Relaxed structures from a DFT study of interstitial Al at the Si core of the basal 90° Shockley partial in SiC (P63mc)

They can include metastable forms and reference structures, such as a clean host or a free molecule. Learned potentials proposed many of the starting structures, and made any amorphous part.

The defect in the dipole's cell (AlC448Si448, charge +1), relaxed in r2SCAN:
897
Lattice="19.5527 -20.1928 -1.5565 17.7566 20.1928 1.5522 0 0 12.3107" pbc="T T T"
Si 8.973 -2.389 -0.185
C 8.889 -5.507 -0.065
C 17.595 -17.966 -0.016
Si 19.384 -17.342 -0.01
C 19.461 -15.449 -0.013
Si 15.945 -14.795 -0.018
Si 21.249 -14.824 -0.013
C 15.97 -12.907 -0.016
C 21.285 -12.922 -0.014
Si 14.205 -12.278 -0.017
Si 19.514 -12.289 -0.013
Si 24.853 -12.312 -0.02
C 14.202 -10.406 -0.016
C 19.52 -10.397 -0.012
C 24.864 -10.399 -0.014
Si 12.427 -9.794 -0.02
Si 17.741 -9.768 -0.013
Si 23.082 -9.759 -0.012
Si 28.432 -9.764 -0.017
C 12.409 -7.921 -0.023
C 17.718 -7.875 -0.01
C 23.074 -7.847 -0.007
C 28.442 -7.83 -0.013
Si 8.882 -7.356 -0.04
Si 14.168 -7.286 -0.014
Si 19.486 -7.244 -0.007
Si 24.855 -7.205 -0.008
Si 30.237 -7.211 -0.019
C 14.127 -5.41 -0.008
C 19.432 -5.354 -0.001
C 24.826 -5.292 -0.001
C 30.267 -5.289 -0.023
Si 10.643 -4.89 -0.02
Si 5.41 -4.815 -0.023
Si 15.869 -4.752 -0.002
Si 21.195 -4.71 0
Si 32.097 -4.7 -0.014
Si 26.615 -4.635 -0.002
C 10.651 -3.059 -0.008
C 5.494 -2.929 -0.02
C 15.768 -2.861 0.009
C 21.077 -2.815 0.007
C 32.195 -2.801 -0.021
C 26.559 -2.705 0.007
Si 13.983 -2.257 0.008
Si 3.795 -2.24 0.01
Si 19.253 -2.201 0.008
Si 24.66 -2.129 0.024
Si 30.429 -2.106 -0.024
C 13.777 -0.369 0.033
C 19.037 -0.316 0.017
C 24.336 -0.253 0.036
C 36.025 -0.305 -0.004
Si 17.224 0.31 0.022
C 4.061 -0.348 0.071
Si 5.937 0.241 0.122
Si 11.985 0.226 0.074
C 28.296 -0.327 1.001
Si 9.403 0.202 1.202
C 8.072 -3.031 1.362
Si 27.689 -2.119 1.44
C 8.965 2.093 1.414
C 20.242 -17.981 1.532
C 22.123 -15.467 1.528
C 16.809 -15.435 1.521
Si 23.923 -14.852 1.521
Si 18.589 -14.809 1.523
C 13.321 -12.896 1.52
C 18.623 -12.914 1.524
C 23.954 -12.94 1.521
Si 16.857 -12.283 1.523
Si 22.179 -12.296 1.525
C 11.548 -10.415 1.521
C 16.858 -10.401 1.524
C 22.19 -10.394 1.527
C 27.538 -10.409 1.521
Si 9.77 -9.811 1.514
Si 15.082 -9.78 1.523
Si 20.407 -9.763 1.528
Si 25.76 -9.756 1.525
C 9.763 -7.947 1.506
C 15.061 -7.897 1.524
C 20.39 -7.863 1.532
C 25.762 -7.829 1.53
Si 11.527 -7.329 1.522
Si 16.821 -7.26 1.529
Si 22.165 -7.227 1.532
Si 27.548 -7.187 1.529
C 6.257 -5.459 1.513
C 11.507 -5.468 1.528
C 16.769 -5.374 1.535
C 22.117 -5.33 1.538
C 27.557 -5.255 1.531
Si 8.029 -4.88 1.455
Si 13.238 -4.79 1.53
Si 18.521 -4.729 1.539
Si 23.889 -4.677 1.538
Si 29.395 -4.664 1.532
C 2.895 -2.873 1.54
C 13.164 -2.9 1.545
C 18.406 -2.836 1.547
C 23.775 -2.779 1.544
C 29.478 -2.767 1.528
Si 6.375 -2.36 1.525
Si 11.393 -2.314 1.527
Si 21.93 -2.176 1.547
Si 33.138 -2.179 1.529
C 33.41 -0.287 1.528
Si 35.198 0.334 1.539
Si 30.001 0.392 1.451
C 3.359 2.193 1.55
C 19.706 2.22 1.549
C 30.093 2.285 1.504
C 24.798 2.359 1.549
Si 5.186 2.795 1.543
Si 10.748 2.755 1.517
Si 21.447 2.867 1.549
Si 31.876 2.896 1.52
Al 26.64 2.962 1.482
C 5.25 4.696 1.535
C 10.684 4.658 1.532
C 16.059 4.711 1.545
C 21.385 4.75 1.544
C 31.925 4.777 1.529
C 26.669 4.89 1.534
Si 7.057 5.306 1.508
Si 12.464 5.314 1.541
Si 17.827 5.356 1.545
Si 23.136 5.406 1.541
Si 28.415 5.459 1.529
C 7.077 7.229 1.526
C 12.44 7.225 1.541
C 17.792 7.25 1.543
C 23.113 7.283 1.537
C 28.432 7.324 1.533
Si 10.652 7.852 1.537
Si 16.007 7.869 1.543
Si 21.336 7.888 1.54
Si 26.648 7.907 1.533
C 10.656 9.772 1.541
C 16.004 9.763 1.543
C 21.325 9.765 1.539
C 26.642 9.77 1.529
Si 14.228 10.4 1.543
Si 19.555 10.395 1.541
Si 24.866 10.381 1.533
C 24.865 12.248 1.531
C 14.252 12.307 1.545
C 19.571 12.285 1.542
Si 16.042 12.926 1.545
Si 21.347 12.897 1.539
C 16.1 14.82 1.548
C 21.391 14.778 1.541
Si 17.898 15.446 1.548
Si 16.602 -2.219 1.55
C 11.151 -0.424 1.594
C 1.355 -0.319 1.551
C 16.381 -0.334 1.569
C 21.685 -0.291 1.554
Si 3.161 0.301 1.567
Si 14.56 0.283 1.59
Si 19.876 0.33 1.552
Si 24.961 0.548 1.592
C 14.372 2.176 1.554
Si 16.14 2.821 1.551
C 18.014 17.343 1.554
Si 16.269 17.991 1.552
C 6.747 -0.525 1.758
Si 27.155 0.489 2.065
C 8.277 -0.53 2.472
Si 8.808 -2.36 2.905
Si 8.881 -7.343 3.04
C 8.878 -5.483 3.018
Si 10.616 -4.835 3.048
C 26.583 -2.619 3.021
C 30.766 -0.239 3.023
Si 32.568 0.363 3.044
Si 7.941 2.717 2.972
C 7.953 4.641 3.026
C 17.582 -17.966 3.06
Si 19.376 -17.342 3.066
C 19.456 -15.45 3.064
Si 15.954 -14.783 3.061
Si 21.245 -14.824 3.064
C 15.976 -12.901 3.062
C 21.282 -12.922 3.063
Si 14.206 -12.284 3.06
Si 19.512 -12.289 3.064
Si 24.855 -12.313 3.057
C 14.204 -10.412 3.061
C 19.519 -10.397 3.066
C 24.866 -10.399 3.063
Si 12.43 -9.798 3.058
Si 17.74 -9.769 3.065
Si 23.084 -9.757 3.066
Si 28.432 -9.763 3.061
C 12.416 -7.931 3.056
C 17.718 -7.877 3.068
C 23.077 -7.842 3.07
C 28.441 -7.83 3.067
Si 14.17 -7.287 3.061
Si 19.486 -7.244 3.071
Si 24.86 -7.197 3.07
Si 30.236 -7.211 3.075
C 14.13 -5.411 3.065
C 19.432 -5.353 3.077
C 24.834 -5.275 3.073
C 30.264 -5.291 3.086
Si 5.411 -4.82 3.062
Si 15.869 -4.75 3.074
Si 21.195 -4.71 3.079
Si 32.092 -4.699 3.073
Si 26.624 -4.602 3.055
C 5.499 -2.943 3.072
C 10.574 -2.94 3.057
C 15.764 -2.857 3.085
C 21.077 -2.814 3.086
C 32.18 -2.796 3.077
Si 13.973 -2.25 3.09
Si 3.79 -2.25 3.08
Si 19.254 -2.2 3.087
Si 24.648 -2.113 3.066
Si 30.402 -2.117 3.075
C 3.977 -0.352 3.11
C 13.691 -0.369 3.145
C 19.039 -0.315 3.09
C 24.27 -0.255 3.117
C 36.028 -0.306 3.083
Si 5.769 0.239 3.146
Si 0.523 0.319 3.097
Si 17.234 0.311 3.096
Si 22.474 0.361 3.111
C 6.071 2.13 3.067
C 11.656 2.118 3.088
C 17.056 2.203 3.088
C 22.309 2.248 3.107
C 32.713 2.254 3.064
Si 2.496 2.83 3.092
Si 13.444 2.781 3.093
Si 18.807 2.844 3.087
Si 24.027 2.935 3.092
Si 34.497 2.87 3.069
Si 29.301 2.95 3.057
C 13.37 4.68 3.082
C 18.73 4.73 3.083
C 24.017 4.802 3.09
C 29.29 4.809 3.062
Si 9.756 5.277 3.065
Si 15.149 5.334 3.085
Si 20.488 5.375 3.081
Si 25.779 5.436 3.061
Si 31.065 5.422 3.069
C 9.756 7.207 3.075
C 15.117 7.238 3.082
C 20.456 7.262 3.079
C 25.762 7.306 3.078
Si 7.977 7.861 3.068
Si 13.329 7.859 3.082
Si 18.677 7.878 3.08
Si 23.989 7.903 3.076
Si 29.308 7.916 3.071
C 13.33 9.766 3.082
C 18.669 9.764 3.08
C 23.98 9.768 3.073
Si 11.552 10.416 3.08
Si 16.896 10.397 3.081
Si 22.208 10.39 3.077
C 11.569 12.343 3.084
C 16.919 12.295 3.083
C 22.216 12.269 3.077
Si 13.369 12.946 3.084
Si 18.701 12.916 3.082
Si 23.99 12.866 3.07
C 13.417 14.848 3.087
C 18.757 14.805 3.085
Si 20.543 15.425 3.083
Si 15.231 15.462 3.087
C 15.342 17.36 3.09
Si 18.92 17.977 3.094
Si 11.814 0.217 3.19
C 27.576 2.198 3.158
Si 27.952 0.519 4.044
Si 8.34 0.211 4.293
C 8.059 -3.01 4.495
C 8.794 2.08 4.503
C 20.237 -17.98 4.604
C 22.122 -15.465 4.601
C 16.808 -15.436 4.601
Si 23.922 -14.851 4.595
Si 18.589 -14.81 4.604
C 13.319 -12.898 4.599
C 18.623 -12.915 4.603
C 23.953 -12.939 4.595
Si 16.857 -12.283 4.603
Si 22.179 -12.297 4.6
C 11.547 -10.418 4.594
C 16.858 -10.401 4.604
C 22.19 -10.395 4.603
C 27.537 -10.411 4.596
Si 9.771 -9.811 4.589
Si 15.082 -9.78 4.6
Si 20.408 -9.763 4.605
Si 25.759 -9.757 4.602
C 9.764 -7.949 4.579
C 15.059 -7.896 4.602
C 20.391 -7.862 4.609
C 25.759 -7.83 4.607
Si 11.526 -7.326 4.585
Si 16.82 -7.259 4.606
Si 22.167 -7.226 4.61
Si 27.543 -7.183 4.604
C 6.258 -5.465 4.594
C 11.505 -5.462 4.581
C 16.767 -5.374 4.612
C 22.122 -5.326 4.616
C 27.532 -5.239 4.61
Si 8.021 -4.871 4.554
Si 13.245 -4.801 4.604
Si 18.52 -4.729 4.616
Si 23.899 -4.674 4.619
Si 29.34 -4.612 4.611
C 2.896 -2.868 4.62
C 13.179 -2.922 4.617
C 18.404 -2.836 4.623
C 23.803 -2.768 4.627
C 29.338 -2.623 4.618
Si 11.412 -2.367 4.627
Si 6.379 -2.301 4.607
Si 16.602 -2.219 4.624
Si 21.932 -2.175 4.628
Si 33.137 -2.18 4.607
C 1.369 -0.319 4.644
C 16.393 -0.333 4.632
C 21.654 -0.297 4.64
C 33.366 -0.284 4.601
Si 14.584 0.285 4.645
Si 19.857 0.328 4.635
Si 35.174 0.336 4.612
Si 30.096 0.521 4.582
C 3.373 2.187 4.634
C 14.387 2.178 4.627
C 19.692 2.22 4.633
C 24.922 2.283 4.631
C 30.162 2.377 4.614
Si 10.678 2.683 4.6
Si 5.206 2.78 4.627
Si 16.147 2.824 4.627
Si 21.427 2.871 4.631
Si 26.633 2.944 4.626
Si 31.914 2.939 4.611
C 10.651 4.618 4.611
C 5.257 4.686 4.614
C 16.063 4.713 4.622
C 21.378 4.754 4.623
C 26.658 4.802 4.607
C 31.942 4.804 4.61
Si 7.064 5.293 4.587
Si 12.447 5.294 4.618
Si 17.829 5.357 4.622
Si 23.125 5.421 4.614
Si 28.42 5.43 4.606
C 7.079 7.221 4.603
C 12.432 7.215 4.618
C 17.793 7.251 4.62
C 23.105 7.292 4.614
C 28.421 7.299 4.608
Si 10.65 7.852 4.614
Si 16.009 7.869 4.62
Si 21.331 7.892 4.617
Si 26.647 7.912 4.606
C 10.656 9.772 4.617
C 16.005 9.764 4.62
C 21.323 9.767 4.616
C 26.643 9.77 4.606
Si 14.229 10.401 4.62
Si 19.554 10.396 4.619
Si 24.866 10.383 4.609
C 14.252 12.308 4.622
C 19.57 12.285 4.62
C 24.866 12.252 4.607
Si 16.043 12.927 4.622
Si 21.346 12.896 4.617
C 16.1 14.822 4.625
C 21.39 14.777 4.62
Si 17.898 15.448 4.625
C 18.013 17.345 4.632
Si 16.268 17.991 4.63
Si 27.362 -2.089 4.666
C 6.596 -0.405 4.687
Si 3.188 0.296 4.668
Si 25.021 0.394 4.677
C 11.021 -0.537 4.838
C 26.727 -0.294 5.035
C 9.481 -0.557 5.514
Si 8.974 -2.389 5.97
C 17.592 -17.968 6.138
Si 19.383 -17.343 6.144
C 19.459 -15.451 6.142
Si 15.943 -14.797 6.139
Si 21.248 -14.825 6.142
C 15.969 -12.908 6.139
C 21.284 -12.922 6.14
Si 14.203 -12.28 6.137
Si 19.513 -12.289 6.141
Si 24.853 -12.313 6.134
C 14.202 -10.408 6.137
C 19.52 -10.398 6.142
C 24.864 -10.4 6.14
Si 12.426 -9.795 6.133
Si 17.741 -9.768 6.142
Si 23.081 -9.76 6.143
Si 28.432 -9.767 6.135
C 12.409 -7.921 6.132
C 17.717 -7.876 6.145
C 23.071 -7.85 6.148
C 28.442 -7.835 6.138
Si 8.882 -7.355 6.115
Si 14.168 -7.286 6.141
Si 19.485 -7.245 6.148
Si 24.852 -7.21 6.149
Si 30.236 -7.215 6.135
C 8.889 -5.507 6.09
C 14.127 -5.41 6.147
C 30.265 -5.294 6.132
Si 10.643 -4.89 6.135
Si 5.411 -4.815 6.132
Si 32.092 -4.701 6.142
C 10.652 -3.059 6.147
C 5.494 -2.929 6.135
C 32.18 -2.798 6.139
Si 30.404 -2.127 6.139
C 30.742 -0.241 6.138
Si 32.555 0.364 6.145
C 11.682 2.119 6.144
C 32.717 2.252 6.15
Si 7.953 2.721 6.09
C 7.957 4.644 6.125
C 24.013 4.809 6.146
Si 9.757 5.281 6.145
Si 25.768 5.445 6.141
Si 31.063 5.42 6.149
C 25.764 7.307 6.144
Si 7.977 7.86 6.145
Si 29.306 7.913 6.146
C 23.981 9.769 6.15
Si 23.991 12.864 6.149
C 19.43 -5.354 6.154
C 24.821 -5.3 6.158
Si 15.87 -4.751 6.153
Si 21.192 -4.712 6.156
Si 26.611 -4.654 6.178
C 15.769 -2.86 6.163
C 21.071 -2.817 6.163
C 26.551 -2.739 6.228
Si 13.983 -2.257 6.163
Si 3.796 -2.24 6.165
Si 19.248 -2.2 6.164
Si 24.632 -2.129 6.199
C 13.778 -0.369 6.188
C 4.062 -0.348 6.226
C 19.023 -0.316 6.175
C 24.223 -0.252 6.213
C 36.009 -0.305 6.153
Si 11.985 0.226 6.229
Si 0.506 0.321 6.168
Si 17.217 0.31 6.179
Si 22.451 0.357 6.187
C 6.101 2.139 6.183
C 17.048 2.202 6.171
C 22.319 2.249 6.166
C 27.486 2.353 6.197
Si 2.492 2.832 6.165
Si 13.456 2.793 6.157
Si 18.8 2.843 6.17
Si 24.029 2.947 6.152
Si 29.268 2.948 6.16
Si 34.498 2.868 6.155
C 13.375 4.687 6.158
C 18.727 4.73 6.163
C 29.286 4.81 6.152
Si 15.152 5.338 6.159
Si 20.485 5.378 6.161
C 9.757 7.21 6.152
C 15.119 7.239 6.158
C 20.455 7.264 6.158
Si 13.33 7.857 6.156
Si 18.675 7.879 6.159
Si 23.986 7.905 6.15
C 13.332 9.763 6.157
C 18.668 9.765 6.158
Si 11.555 10.41 6.157
Si 16.896 10.397 6.159
Si 22.208 10.39 6.154
C 11.575 12.329 6.161
C 16.918 12.296 6.161
C 22.216 12.268 6.155
Si 13.371 12.943 6.161
Si 18.7 12.917 6.16
C 13.422 14.845 6.163
C 18.756 14.807 6.163
Si 20.543 15.428 6.161
Si 15.231 15.462 6.164
C 15.341 17.362 6.167
Si 18.921 17.978 6.175
Si 5.937 0.241 6.277
Si 27.159 0.555 6.574
Si 9.404 0.202 7.357
C 8.073 -3.031 7.518
Si 8.03 -4.88 7.61
C 8.965 2.093 7.569
C 20.243 -17.981 7.685
C 22.124 -15.467 7.682
C 16.811 -15.435 7.676
Si 23.923 -14.852 7.676
Si 18.59 -14.809 7.678
C 13.32 -12.892 7.675
C 18.624 -12.914 7.679
C 23.954 -12.94 7.675
Si 16.858 -12.282 7.677
Si 22.179 -12.298 7.679
C 11.547 -10.413 7.673
C 16.859 -10.4 7.678
C 22.189 -10.397 7.682
C 27.539 -10.411 7.675
Si 9.77 -9.809 7.669
Si 15.082 -9.779 7.677
Si 20.406 -9.765 7.683
Si 25.759 -9.761 7.68
C 9.763 -7.946 7.66
C 15.06 -7.897 7.678
C 20.387 -7.865 7.687
C 25.76 -7.839 7.685
Si 11.527 -7.328 7.677
Si 16.82 -7.26 7.684
Si 22.161 -7.232 7.688
Si 27.551 -7.206 7.685
C 6.257 -5.458 7.668
C 11.507 -5.468 7.683
C 16.768 -5.375 7.691
C 22.111 -5.336 7.694
C 27.561 -5.29 7.69
Si 13.239 -4.79 7.686
Si 18.52 -4.73 7.694
Si 23.881 -4.689 7.696
Si 29.392 -4.677 7.687
C 2.894 -2.873 7.694
C 13.165 -2.9 7.7
C 18.404 -2.836 7.704
C 23.753 -2.791 7.708
C 29.466 -2.775 7.689
Si 6.375 -2.36 7.68
Si 11.393 -2.313 7.683
Si 16.6 -2.219 7.706
Si 21.913 -2.179 7.707
Si 27.664 -2.158 7.703
Si 33.128 -2.182 7.687
C 11.152 -0.424 7.75
C 1.355 -0.319 7.702
C 16.379 -0.334 7.728
C 21.644 -0.296 7.72
C 33.367 -0.287 7.687
Si 3.161 0.301 7.72
Si 14.558 0.283 7.746
Si 19.856 0.328 7.715
Si 35.177 0.334 7.693
Si 29.968 0.398 7.69
Si 25.002 0.564 7.709
C 3.359 2.193 7.704
C 14.37 2.176 7.71
C 19.702 2.221 7.707
C 30.091 2.278 7.685
C 24.88 2.413 7.706
Si 5.186 2.795 7.698
Si 10.748 2.755 7.672
Si 16.137 2.821 7.708
Si 21.44 2.872 7.705
Si 31.874 2.893 7.687
Si 26.623 3.049 7.698
C 5.25 4.696 7.689
C 10.684 4.658 7.687
C 16.058 4.712 7.701
C 21.381 4.754 7.7
C 31.921 4.774 7.688
C 26.649 4.874 7.693
Si 7.057 5.306 7.663
Si 12.464 5.314 7.696
Si 17.826 5.357 7.701
Si 23.13 5.413 7.697
Si 28.422 5.458 7.687
C 7.077 7.229 7.681
C 12.44 7.225 7.696
C 17.791 7.251 7.698
C 23.111 7.287 7.692
C 28.423 7.317 7.686
Si 10.652 7.851 7.693
Si 16.007 7.869 7.698
Si 21.333 7.891 7.695
Si 26.645 7.914 7.685
C 10.657 9.77 7.695
C 16.004 9.764 7.698
C 21.325 9.766 7.694
C 26.641 9.773 7.682
Si 14.227 10.4 7.698
Si 19.554 10.396 7.696
Si 24.864 10.382 7.688
C 24.865 12.248 7.686
C 14.251 12.308 7.7
C 19.571 12.286 7.698
Si 16.042 12.927 7.7
Si 21.347 12.897 7.694
C 16.099 14.822 7.703
C 21.391 14.779 7.696
Si 17.896 15.447 7.703
C 18.009 17.345 7.709
Si 16.262 17.991 7.707
C 28.238 -0.294 7.756
C 6.748 -0.525 7.913
C 8.278 -0.53 8.627
Si 8.808 -2.36 9.061
Si 27.341 0.553 9.079
Si 7.941 2.717 9.127
C 17.592 -17.965 9.214
Si 19.382 -17.341 9.221
C 19.458 -15.448 9.219
Si 15.958 -14.778 9.215
Si 21.247 -14.823 9.219
C 15.979 -12.897 9.217
C 21.283 -12.921 9.218
Si 14.209 -12.279 9.215
Si 19.512 -12.289 9.219
Si 24.855 -12.315 9.213
C 14.205 -10.408 9.215
C 19.519 -10.398 9.221
C 24.865 -10.402 9.219
Si 12.43 -9.797 9.212
Si 17.74 -9.769 9.22
Si 23.082 -9.762 9.221
Si 28.433 -9.768 9.218
C 12.416 -7.93 9.21
C 17.716 -7.877 9.223
C 23.072 -7.85 9.226
C 28.444 -7.84 9.225
Si 8.881 -7.342 9.196
Si 14.17 -7.287 9.216
Si 19.484 -7.246 9.226
Si 24.853 -7.211 9.225
Si 30.237 -7.215 9.23
C 8.878 -5.483 9.173
C 14.13 -5.411 9.221
C 19.429 -5.355 9.233
C 24.824 -5.299 9.228
C 30.267 -5.294 9.24
Si 5.411 -4.82 9.218
Si 10.617 -4.835 9.204
Si 15.869 -4.75 9.23
Si 21.191 -4.713 9.235
Si 26.614 -4.651 9.206
Si 32.093 -4.699 9.229
C 5.499 -2.943 9.227
C 10.574 -2.94 9.212
C 15.764 -2.857 9.241
C 21.07 -2.818 9.247
C 32.182 -2.796 9.235
C 26.557 -2.724 9.171
Si 13.973 -2.251 9.246
Si 3.79 -2.25 9.234
Si 19.25 -2.202 9.246
Si 24.645 -2.128 9.213
Si 30.407 -2.117 9.239
C 36.03 -0.306 9.228
C 24.287 -0.243 9.236
C 30.747 -0.232 9.236
Si 0.524 0.319 9.246
Si 22.483 0.36 9.241
Si 32.557 0.366 9.232
C 6.071 2.13 9.222
C 11.655 2.118 9.244
C 17.054 2.203 9.245
C 22.326 2.25 9.245
C 32.725 2.254 9.22
C 27.499 2.372 9.199
Si 2.497 2.83 9.246
Si 13.443 2.781 9.249
Si 18.804 2.844 9.243
Si 34.503 2.87 9.226
Si 29.284 2.966 9.217
C 7.953 4.641 9.181
C 13.37 4.68 9.238
C 18.729 4.731 9.239
C 24.013 4.813 9.247
C 29.289 4.824 9.22
Si 9.757 5.277 9.221
Si 15.148 5.334 9.24
Si 20.486 5.378 9.239
Si 31.067 5.427 9.228
Si 25.764 5.462 9.239
C 9.756 7.206 9.23
C 15.117 7.238 9.238
C 20.456 7.264 9.235
C 25.761 7.319 9.228
Si 7.977 7.859 9.223
Si 13.329 7.858 9.237
Si 18.676 7.879 9.236
Si 23.984 7.909 9.232
Si 29.307 7.919 9.227
C 13.33 9.765 9.237
C 18.669 9.765 9.235
C 23.979 9.772 9.228
Si 11.552 10.414 9.235
Si 16.896 10.397 9.237
Si 22.207 10.392 9.232
C 11.569 12.34 9.238
C 16.919 12.295 9.238
C 22.215 12.27 9.233
Si 13.369 12.946 9.239
Si 18.7 12.916 9.237
Si 23.989 12.867 9.225
C 13.416 14.848 9.241
C 18.757 14.806 9.24
Si 20.543 15.425 9.237
Si 15.229 15.462 9.242
C 15.336 17.362 9.245
Si 18.92 17.977 9.248
C 3.977 -0.352 9.264
C 13.69 -0.369 9.302
C 19.034 -0.317 9.255
Si 5.77 0.239 9.3
Si 11.813 0.217 9.346
Si 17.231 0.31 9.257
Si 24.035 2.951 9.26
Si 8.34 0.211 10.449
C 26.807 -0.274 10.606
C 11.548 -10.413 10.75
Si 9.771 -9.811 10.746
C 9.764 -7.948 10.734
Si 11.526 -7.326 10.741
C 6.258 -5.465 10.75
C 11.505 -5.462 10.736
Si 8.021 -4.871 10.709
C 8.058 -3.01 10.651
Si 27.373 -2.102 10.732
C 33.408 -0.287 10.749
C 8.794 2.08 10.659
C 30.178 2.399 10.744
Si 7.064 5.292 10.743
C 20.24 -17.979 10.76
C 22.123 -15.465 10.757
C 16.814 -15.432 10.755
Si 23.922 -14.851 10.751
Si 18.592 -14.808 10.759
C 13.325 -12.887 10.753
C 18.625 -12.913 10.759
C 23.954 -12.939 10.752
Si 16.858 -12.282 10.758
Si 22.179 -12.297 10.757
C 16.858 -10.4 10.76
C 22.189 -10.396 10.76
C 27.538 -10.412 10.754
Si 15.082 -9.778 10.756
Si 20.407 -9.764 10.761
Si 25.759 -9.759 10.758
C 15.059 -7.895 10.758
C 20.39 -7.862 10.764
C 25.76 -7.834 10.763
Si 16.82 -7.26 10.762
Si 22.166 -7.228 10.765
Si 27.545 -7.19 10.76
C 16.767 -5.375 10.768
C 22.121 -5.328 10.771
C 27.537 -5.254 10.761
Si 13.245 -4.802 10.76
Si 18.519 -4.73 10.773
Si 23.897 -4.677 10.77
Si 29.344 -4.613 10.764
C 2.897 -2.868 10.775
C 13.179 -2.922 10.773
C 18.403 -2.837 10.782
C 23.803 -2.768 10.777
C 29.342 -2.624 10.762
Si 11.412 -2.367 10.783
Si 6.379 -2.301 10.763
Si 16.602 -2.22 10.781
Si 21.937 -2.178 10.78
Si 33.151 -2.179 10.762
C 6.595 -0.405 10.842
C 1.371 -0.319 10.796
C 16.393 -0.334 10.791
C 21.688 -0.297 10.79
Si 3.189 0.296 10.822
Si 14.584 0.285 10.802
Si 19.874 0.329 10.789
Si 35.194 0.336 10.762
Si 25.074 0.409 10.788
Si 30.057 0.544 10.789
C 3.374 2.187 10.789
C 14.387 2.178 10.783
C 19.697 2.219 10.78
C 24.94 2.297 10.776
Si 10.678 2.682 10.756
Si 5.206 2.781 10.782
Si 16.147 2.824 10.783
Si 21.433 2.87 10.779
Si 31.923 2.944 10.755
Si 26.655 2.986 10.757
C 10.651 4.618 10.767
C 5.258 4.686 10.77
C 16.063 4.713 10.778
C 21.38 4.753 10.777
C 26.653 4.838 10.763
C 31.949 4.812 10.764
Si 12.447 5.294 10.773
Si 17.829 5.357 10.778
Si 23.126 5.424 10.779
Si 28.419 5.451 10.765
C 7.08 7.221 10.759
C 12.433 7.214 10.774
C 17.793 7.251 10.776
C 23.106 7.294 10.771
C 28.421 7.315 10.764
Si 10.651 7.851 10.77
Si 16.009 7.869 10.776
Si 21.331 7.893 10.774
Si 26.645 7.919 10.766
C 10.657 9.769 10.773
C 16.005 9.764 10.775
C 21.323 9.768 10.772
C 26.641 9.776 10.761
Si 14.229 10.401 10.775
Si 19.553 10.396 10.774
Si 24.865 10.385 10.766
C 14.252 12.308 10.776
C 19.57 12.285 10.775
C 24.865 12.254 10.763
Si 16.043 12.926 10.777
Si 21.346 12.897 10.773
C 16.101 14.821 10.778
C 21.39 14.777 10.775
Si 17.899 15.447 10.78
C 18.015 17.345 10.786
Si 16.269 17.991 10.784
C 11.021 -0.537 10.993
C 9.48 -0.557 11.67
Si 27.955 0.559 11.739
C 27.582 2.307 12.179
Si 7.952 2.721 12.246
C 30.868 -0.236 12.274
Si 0.514 0.321 12.322
Si 22.506 0.363 12.326
Si 32.614 0.365 12.291
C 6.101 2.139 12.338
C 11.682 2.119 12.299
C 17.053 2.202 12.325
C 22.317 2.248 12.304
C 32.731 2.257 12.298
Si 2.493 2.833 12.321
Si 13.456 2.793 12.312
Si 18.806 2.842 12.322
Si 24.034 2.936 12.31
Si 34.506 2.873 12.307
Si 29.288 2.993 12.275
C 7.957 4.644 12.281
C 13.376 4.687 12.313
C 18.729 4.729 12.318
C 24.019 4.804 12.303
C 29.299 4.843 12.303
Si 9.757 5.281 12.3
Si 15.152 5.338 12.315
Si 20.488 5.375 12.316
Si 25.779 5.447 12.316
Si 31.071 5.434 12.302
C 9.757 7.209 12.307
C 15.119 7.239 12.314
C 20.456 7.262 12.313
C 25.762 7.314 12.299
Si 7.977 7.86 12.301
Si 13.331 7.857 12.311
Si 18.676 7.878 12.315
Si 23.988 7.906 12.308
Si 29.31 7.919 12.305
C 13.332 9.763 12.313
C 18.669 9.764 12.314
C 23.98 9.771 12.306
Si 11.555 10.41 12.313
Si 16.896 10.397 12.315
Si 22.208 10.391 12.31
C 11.576 12.329 12.317
C 16.918 12.296 12.316
C 22.216 12.269 12.31
Si 13.372 12.943 12.316
Si 18.701 12.916 12.315
Si 23.99 12.864 12.304
C 13.424 14.843 12.318
C 18.757 14.806 12.318
Si 20.543 15.428 12.317
Si 15.234 15.46 12.319
C 15.351 17.358 12.321
Si 18.922 17.977 12.329
